Relaxed surfaces of NiGe2 (Cmce)

Miller indices refer to the conventional cell with roughly a = 10.8 Å, b = 5.7 Å, c = 5.7 Å. A slab's termination, or an adsorbate's site, needn't be the most stable one. Unless it was free, the lattice is the bulk crystal's, which may come from another functional.

A (110) slab with C added as an adsorbate (CGe16Ni8), relaxed in RPBE with the first 14 atoms held:
25
Lattice="5.8486 0 0 0 6.2493 0 0 0 23.336" pbc="T T F"
Ge 1.658 3.44 5.67
Ni 0.009 5.073 6.366
Ge 1.568 0.713 6.517
Ge 4.319 0.709 6.525
Ge 3.786 4.054 7.097
Ni 5.796 2.599 7.245
Ge 1.09 4.523 8.376
Ni 2.978 6.086 8.596
Ge 1.482 1.809 9.122
Ge 4.41 1.808 9.11
Ni 3.004 3.77 9.759
Ge 4.984 5.315 9.847
Ge 2.06 5.813 10.989
Ni 0.079 1.109 11.077
Ge 1.506 3.029 11.745
Ge 4.359 3.101 11.813
Ni 0.092 5.025 12.188
Ge 4.012 0.36 12.456
Ge 0.754 0.82 13.663
Ni 2.843 2.302 13.812
Ni 2.723 5.872 14.312
Ge 0.766 4.093 14.364
C 2.747 4.023 14.678
Ge 4.483 0.933 15.206
Ge 4.193 3.486 15.877

A (110) slab with C added as an adsorbate (CGe16Ni8), relaxed in RPBE with the first 14 atoms held:
25
Lattice="5.8486 0 0 0 6.2493 0 0 0 23.336" pbc="T T F"
Ge 1.658 3.44 5.67
Ni 0.009 5.073 6.366
Ge 1.568 0.713 6.517
Ge 4.319 0.709 6.525
Ge 3.786 4.054 7.097
Ni 5.796 2.599 7.245
Ge 1.09 4.523 8.376
Ni 2.978 6.086 8.596
Ge 1.482 1.809 9.122
Ge 4.41 1.808 9.11
Ni 3.004 3.77 9.759
Ge 4.984 5.315 9.847
Ge 2.06 5.813 10.989
Ni 0.079 1.109 11.077
Ge 1.488 3.083 11.662
Ge 4.478 3.095 11.747
Ni 0.082 5.096 12.29
Ge 3.99 0.335 12.523
Ni 2.895 2.265 13.502
Ge 0.861 1.099 14.058
Ge 2.247 4.363 14.139
C 0.597 5.361 14.231
Ni 3.275 0.155 14.783
Ge 4.86 4.729 15.211
Ge 4.642 2.077 15.251

A (110) slab with CH3 added as an adsorbate (CGe16H3Ni8), relaxed in RPBE with the first 14 atoms held:
28
Lattice="5.8486 0 0 0 6.2493 0 0 0 23.336" pbc="T T F"
Ge 1.658 3.44 5.67
Ni 0.009 5.073 6.366
Ge 1.568 0.713 6.517
Ge 4.319 0.709 6.525
Ge 3.786 4.054 7.097
Ni 5.796 2.599 7.245
Ge 1.09 4.523 8.376
Ni 2.978 6.086 8.596
Ge 1.482 1.809 9.122
Ge 4.41 1.808 9.11
Ni 3.004 3.77 9.759
Ge 4.984 5.315 9.847
Ge 2.06 5.813 10.989
Ni 0.079 1.109 11.077
Ge 1.527 3.077 11.743
Ge 4.435 3.101 11.71
Ni 0.078 5.074 12.274
Ge 3.994 0.346 12.386
Ni 2.959 2.313 13.609
Ge 0.951 0.844 13.754
Ge 1.508 4.242 14.303
Ge 4.583 4.27 14.325
Ni 3.05 6.141 14.489
Ge 4.714 1.564 15.117
C 5.083 1.791 17.089
H 0.166 2.354 17.222
H 5.186 0.793 17.533
H 4.25 2.326 17.561

A (110) slab with CH3 added as an adsorbate (CGe16H3Ni8), relaxed in RPBE with the first 14 atoms held:
28
Lattice="5.8486 0 0 0 6.2493 0 0 0 23.336" pbc="T T F"
Ge 1.658 3.44 5.67
Ni 0.009 5.073 6.366
Ge 1.568 0.713 6.517
Ge 4.319 0.709 6.525
Ge 3.786 4.054 7.097
Ni 5.796 2.599 7.245
Ge 1.09 4.523 8.376
Ni 2.978 6.086 8.596
Ge 1.482 1.809 9.122
Ge 4.41 1.808 9.11
Ni 3.004 3.77 9.759
Ge 4.984 5.315 9.847
Ge 2.06 5.813 10.989
Ni 0.079 1.109 11.077
Ge 1.502 3.084 11.702
Ge 4.445 3.088 11.7
Ni 0.072 5.07 12.246
Ge 3.995 0.338 12.528
Ni 2.935 2.352 13.567
Ge 0.961 0.864 13.711
Ge 1.467 4.256 14.245
Ge 4.513 4.292 14.312
Ni 2.991 6.196 14.801
Ge 4.706 1.638 15.102
C 2.618 5.883 16.751
H 1.927 0.436 17.047
H 2.158 4.908 16.954
H 3.551 5.964 17.323
